Relaxed structures from a DFT study of Ca on Ga's site at the antiphase boundary on (110) in GaP (F-43m); after sliding sideways from the ideal structure

They can include metastable forms, forms that only their symmetry keeps from distorting, and reference structures, such as a clean host or a free molecule. Many lattices were held, and may come from another functional. Learned potentials proposed many of the starting structures, and made any amorphous part.

A periodic cell with the fault and a point defect at one site (1 Ca, 107 Ga and 108 P atoms, charge -1), relaxed in r2SCAN:
216
Lattice="0 10.9329 0 -11.5961 0 0 0 0 34.8195" pbc="T T T"
P -3.866 4.306 0.939
P -7.592 4.458 0.933
P -0.14 4.46 0.932
P -11.593 9.792 0.939
P -7.734 9.792 0.939
P -3.866 9.799 0.939
Ga -5.8 2.987 0.954
Ga -1.931 2.987 0.954
Ga -9.663 8.418 0.956
Ga -5.797 8.428 0.954
Ga -1.934 8.429 0.955
Ca -9.665 2.777 1.053
Ga -7.699 0.145 2.936
Ga -0.031 0.146 2.936
Ga -3.865 0.23 2.868
P -5.809 1.582 2.903
P -1.922 1.583 2.902
Ga -7.691 5.727 2.863
Ga -3.864 5.683 2.856
Ga -0.037 5.728 2.864
P -9.662 7.054 2.909
P -5.768 7.086 2.929
P -1.961 7.085 2.929
P -9.662 1.33 3.298
Ga -5.803 2.963 4.837
Ga -1.926 2.964 4.837
P -7.729 4.333 4.784
P -3.865 4.319 4.787
P -0.001 4.334 4.784
Ga -9.662 8.419 4.849
P -7.686 9.72 4.847
P -0.042 9.72 4.846
P -3.864 9.81 4.811
Ga -9.663 2.97 4.928
Ga -5.754 8.405 4.89
Ga -1.973 8.404 4.891
Ga -11.59 0.096 6.808
Ga -7.734 0.096 6.808
Ga -3.864 0.104 6.813
P -9.662 1.528 6.831
P -5.8 1.512 6.772
P -1.928 1.512 6.772
Ga -7.73 5.542 6.806
Ga -3.865 5.516 6.819
Ga 0.001 5.542 6.806
P -5.782 6.942 6.796
P -1.948 6.942 6.796
P -9.663 6.961 6.774
Ga -11.593 9.478 8.65
Ga -7.73 9.478 8.649
Ga -3.864 9.478 8.65
P -5.804 2.585 8.704
P -1.923 2.585 8.704
Ga -11.587 4.004 8.663
Ga -7.736 4.004 8.663
Ga -3.863 3.985 8.662
P -9.662 8.055 8.693
P -5.794 8.055 8.702
P -1.934 8.056 8.702
P -9.662 2.583 8.762
Ga -9.66 1.13 10.647
Ga -5.8 1.131 10.611
Ga -1.926 1.131 10.611
Ga -9.661 6.608 10.609
Ga -5.794 6.608 10.614
Ga -1.932 6.608 10.613
P -3.863 5.245 10.666
P -7.727 5.251 10.672
P 0.001 5.251 10.672
P -11.593 10.703 10.675
P -7.728 10.702 10.676
P -3.863 10.71 10.669
P -5.796 2.522 12.546
P -1.93 2.522 12.546
P -9.661 2.525 12.569
Ga -11.595 3.891 12.586
Ga -7.728 3.891 12.586
Ga -3.863 3.888 12.582
P -9.661 7.987 12.551
P -5.793 7.987 12.555
P -1.932 7.988 12.554
Ga -11.595 9.351 12.59
Ga -7.726 9.35 12.59
Ga -3.863 9.356 12.587
Ga -9.661 1.157 14.5
Ga -5.796 1.158 14.487
Ga -1.93 1.159 14.487
P -11.595 5.259 14.51
P -7.727 5.258 14.51
P -3.863 5.255 14.508
Ga -9.661 6.622 14.489
Ga -5.794 6.622 14.491
Ga -1.932 6.623 14.491
P -11.594 10.725 14.51
P -7.728 10.725 14.51
P -3.863 10.727 14.509
P -9.661 2.525 16.435
P -5.797 2.523 16.429
P -1.93 2.524 16.429
Ga -11.594 3.892 16.429
Ga -7.728 3.892 16.429
Ga -3.863 3.89 16.428
P -9.661 7.99 16.429
P -5.795 7.991 16.43
P -1.931 7.991 16.43
Ga -11.595 9.358 16.429
Ga -7.728 9.358 16.428
Ga -3.863 9.359 16.428
P -11.595 5.261 18.35
P -3.864 5.259 18.35
Ga -9.662 1.158 18.368
Ga -5.797 1.159 18.368
Ga -1.931 1.158 18.367
P -7.728 5.261 18.35
Ga -9.661 6.625 18.368
Ga -5.795 6.625 18.368
Ga -1.932 6.625 18.368
P -11.594 10.725 18.35
P -7.729 10.726 18.35
P -3.864 10.727 18.35
P -9.663 2.527 20.304
P -5.797 2.525 20.309
P -1.932 2.525 20.308
Ga -7.729 3.891 20.269
Ga -3.865 3.89 20.269
Ga 0 3.891 20.269
P -9.662 7.991 20.309
P -5.796 7.992 20.309
P -1.933 7.991 20.308
Ga -7.73 9.357 20.269
Ga -3.864 9.358 20.27
Ga 0 9.357 20.27
Ga -9.664 1.14 22.234
Ga -5.799 1.141 22.244
Ga -1.932 1.141 22.244
P -7.73 5.249 22.186
P -3.865 5.246 22.188
P -0.001 5.249 22.186
Ga -9.664 6.606 22.244
Ga -5.797 6.606 22.243
Ga -1.934 6.607 22.243
P -7.731 10.714 22.186
P -3.866 10.716 22.187
P 0 10.714 22.186
P -9.664 2.592 24.138
P -5.799 2.59 24.157
P -1.932 2.59 24.158
Ga -7.731 4.011 24.197
Ga -3.866 4.008 24.201
Ga 0 4.011 24.198
P -9.664 8.057 24.156
P -5.797 8.058 24.154
P -1.935 8.058 24.154
Ga -7.731 9.474 24.197
Ga -3.866 9.477 24.199
Ga 0 9.474 24.198
Ga -7.733 0.082 26.042
Ga -3.867 0.085 26.046
Ga -0.001 0.083 26.042
Ga -7.731 5.555 26.043
Ga -3.867 5.551 26.045
Ga -0.003 5.555 26.043
P -9.665 1.503 26.055
P -5.802 1.5 26.079
P -1.932 1.5 26.079
P -9.665 6.971 26.08
P -5.798 6.971 26.076
P -1.936 6.971 26.076
Ga -9.666 2.955 27.961
Ga -5.807 2.953 28
Ga -1.929 2.953 28.001
P -7.735 4.317 28.044
P -3.868 4.299 28.043
P -0.001 4.316 28.045
Ga -9.666 8.42 28.007
Ga -5.797 8.42 28
Ga -1.938 8.42 28
P -7.731 9.778 28.048
P -0.005 9.779 28.048
P -3.868 9.786 28.054
P -9.665 1.575 29.867
P -5.806 1.584 29.936
P -1.929 1.584 29.936
P -9.665 7.032 29.931
P -5.787 7.021 29.915
P -1.948 7.022 29.916
Ga -7.734 0.208 29.973
Ga -3.867 0.231 29.97
Ga 0 0.209 29.974
Ga -3.867 5.647 29.97
Ga -7.73 5.668 29.979
Ga -0.005 5.668 29.98
Ga -9.665 2.931 31.815
Ga -5.763 8.407 31.847
Ga -1.97 8.407 31.846
Ga -5.807 2.948 31.895
Ga -1.927 2.948 31.896
P -11.593 4.316 31.902
P -7.736 4.316 31.902
P -3.867 4.308 31.908
Ga -9.665 8.406 31.88
P -7.702 9.729 31.858
P -0.032 9.73 31.858
P -3.867 9.808 31.884
P -9.662 1.422 33.57
Ga -7.721 0.168 33.77
Ga -3.866 0.236 33.83
Ga -0.009 0.168 33.77
P -5.811 1.583 33.834
P -1.919 1.582 33.834
Ga -7.698 5.724 33.82
Ga -3.865 5.686 33.838
Ga -0.034 5.724 33.82
P -9.663 7.057 33.824
P -5.772 7.088 33.802
P -1.959 7.089 33.801

A periodic cell with the fault and a point defect at one site (1 Ca, 107 Ga and 108 P atoms, charge -1), relaxed in r2SCAN:
216
Lattice="0 10.9329 0 -11.5961 0 0 0 0 34.8195" pbc="T T T"
P -11.594 4.308 0.932
P -7.729 4.31 0.937
P -3.863 4.31 0.937
P -11.594 9.776 0.937
P -7.727 9.776 0.937
P -3.864 9.776 0.937
Ga -9.661 2.944 0.954
Ga -5.796 2.945 0.956
Ga -1.931 2.944 0.955
Ga -9.66 8.411 0.956
Ga -5.796 8.409 0.956
Ga -1.931 8.411 0.956
Ga -11.594 5.678 2.848
Ga -11.593 0.213 2.858
Ga -7.727 0.213 2.857
Ga -3.864 0.213 2.857
P -9.66 1.578 2.894
P -5.795 1.58 2.896
P -1.931 1.577 2.895
Ga -7.728 5.677 2.859
Ga -3.862 5.677 2.86
P -9.661 7.044 2.895
P -5.795 7.042 2.896
P -1.93 7.044 2.895
Ga -9.659 2.96 4.832
Ga -5.795 2.963 4.834
Ga -1.93 2.96 4.832
P -11.592 4.319 4.757
P -7.728 4.321 4.778
P -3.861 4.321 4.778
Ga -9.66 8.431 4.83
Ga -5.795 8.427 4.833
Ga -1.93 8.431 4.83
P -11.593 9.788 4.773
P -7.725 9.787 4.772
P -3.864 9.787 4.772
P -9.659 1.503 6.74
P -5.795 1.511 6.744
P -1.931 1.503 6.74
P -9.661 6.983 6.74
P -5.794 6.976 6.744
P -1.928 6.982 6.74
Ga -11.593 0.087 6.791
Ga -7.725 0.089 6.787
Ga -3.865 0.089 6.787
Ga -11.592 5.562 6.761
Ga -7.731 5.562 6.791
Ga -3.858 5.562 6.791
Ga -11.593 4.008 8.583
Ga -7.737 4.015 8.631
Ga -3.852 4.015 8.631
Ga -11.593 9.481 8.64
Ga -7.723 9.48 8.632
Ga -3.866 9.48 8.632
P -9.663 2.592 8.661
P -5.795 2.613 8.659
P -1.927 2.592 8.661
P -9.658 8.064 8.668
P -5.794 8.055 8.672
P -1.931 8.063 8.668
Ga -9.659 1.151 10.599
Ga -5.794 1.173 10.584
Ga -1.931 1.151 10.6
P -11.593 5.239 10.572
P -7.735 5.235 10.644
P -3.855 5.235 10.644
Ga -9.663 6.605 10.588
Ga -5.795 6.58 10.583
Ga -1.927 6.604 10.588
P -11.593 10.725 10.642
P -7.713 10.739 10.624
P -3.877 10.738 10.624
P -9.665 2.518 12.537
P -5.795 2.526 12.537
P -1.925 2.518 12.538
Ga -11.593 3.912 12.51
P -9.628 8.037 12.48
P -5.795 7.95 12.506
P -1.962 8.037 12.48
Ga -7.687 9.356 12.526
Ga -3.903 9.356 12.527
Ga -7.735 3.886 12.583
Ga -3.856 3.886 12.583
Ga -11.594 9.358 12.565
P -11.594 5.447 14.238
Ga -9.644 6.679 14.423
Ga -1.948 6.678 14.423
Ga -9.619 1.097 14.468
Ga -5.796 1.149 14.488
Ga -1.972 1.098 14.47
P -7.743 5.254 14.501
P -3.849 5.254 14.501
Ga -5.796 6.597 14.481
P -11.594 10.711 14.49
P -7.695 10.673 14.463
P -3.896 10.673 14.464
P -9.477 2.338 16.425
P -2.114 2.34 16.426
P -5.796 2.527 16.426
Ca -11.592 3.943 16.422
Ga -7.724 3.852 16.425
Ga -3.868 3.853 16.425
P -9.66 7.984 16.425
P -5.797 7.967 16.425
P -1.934 7.984 16.425
Ga -7.726 9.343 16.425
Ga -3.868 9.343 16.425
Ga 0.001 9.35 16.425
P -7.745 5.255 18.349
P -3.851 5.255 18.349
Ga -9.622 1.098 18.382
Ga -5.798 1.149 18.364
Ga -1.974 1.098 18.382
Ga -5.798 6.599 18.37
Ga -9.648 6.678 18.428
Ga -1.949 6.678 18.428
P -7.697 10.673 18.388
P -3.898 10.673 18.387
P 0 10.711 18.36
P -0.001 5.444 18.61
P -9.669 2.519 20.313
P -5.799 2.527 20.314
P -1.929 2.519 20.313
Ga -7.739 3.887 20.268
Ga -3.86 3.887 20.268
Ga -0.001 3.912 20.34
P -5.799 7.951 20.344
Ga -7.692 9.355 20.324
Ga -3.907 9.356 20.324
Ga -0.001 9.359 20.286
P -9.633 8.037 20.37
P -1.966 8.037 20.37
P -7.74 5.236 22.207
P -3.861 5.236 22.207
P -7.718 10.739 22.226
P -3.882 10.739 22.227
P -0.002 10.726 22.208
Ga -9.664 1.151 22.251
Ga -5.8 1.174 22.267
Ga -1.936 1.151 22.251
P -0.002 5.241 22.278
Ga -9.668 6.606 22.263
Ga -5.8 6.581 22.268
Ga -1.933 6.606 22.263
P -9.668 2.593 24.19
P -5.8 2.614 24.193
P -1.932 2.593 24.19
Ga -7.743 4.016 24.219
Ga -3.858 4.015 24.219
P -9.664 8.064 24.184
P -5.801 8.055 24.18
P -1.937 8.064 24.184
Ga -7.729 9.48 24.219
Ga -3.872 9.48 24.219
Ga -0.002 9.482 24.21
Ga -0.002 4.009 24.267
Ga -7.73 0.089 26.065
Ga -3.87 0.089 26.065
Ga -0.002 0.087 26.061
P -9.664 1.503 26.11
P -5.8 1.511 26.107
P -1.936 1.503 26.11
Ga -7.737 5.562 26.061
Ga -3.864 5.562 26.061
Ga -0.002 5.562 26.09
P -9.666 6.982 26.111
P -5.8 6.975 26.107
P -1.935 6.982 26.111
Ga -9.665 2.959 28.019
Ga -5.799 2.962 28.017
Ga -1.934 2.959 28.019
Ga -9.664 8.431 28.021
Ga -5.8 8.426 28.018
Ga -1.935 8.43 28.021
P -7.733 4.32 28.074
P -3.866 4.321 28.074
P -0.001 4.319 28.094
P -7.73 9.787 28.079
P -3.869 9.787 28.079
P -0.001 9.788 28.077
Ga -7.73 0.212 29.994
Ga -3.867 0.212 29.994
Ga 0 0.212 29.993
P -9.663 1.577 29.957
P -5.798 1.579 29.956
P -1.934 1.577 29.957
Ga -7.732 5.677 29.992
Ga -3.865 5.677 29.992
Ga -0.001 5.679 30.003
P -9.664 7.044 29.957
P -5.799 7.042 29.955
P -1.934 7.044 29.957
Ga -9.662 2.943 31.896
Ga -5.797 2.945 31.896
Ga -1.932 2.943 31.897
P -7.73 4.309 31.914
P -3.864 4.309 31.914
P 0.001 4.308 31.919
Ga -9.662 8.411 31.896
Ga -5.797 8.409 31.895
Ga -1.933 8.411 31.896
P -7.729 9.775 31.915
P -3.866 9.775 31.915
P 0.001 9.775 31.914
Ga -11.594 0.21 33.835
Ga -7.728 0.21 33.835
Ga -3.864 0.21 33.835
P -9.661 1.576 33.835
P -5.796 1.579 33.836
P -1.931 1.576 33.836
Ga -11.594 5.678 33.835
Ga -7.729 5.678 33.835
Ga -3.863 5.677 33.835
P -9.662 7.045 33.836
P -5.796 7.044 33.836
P -1.931 7.045 33.836
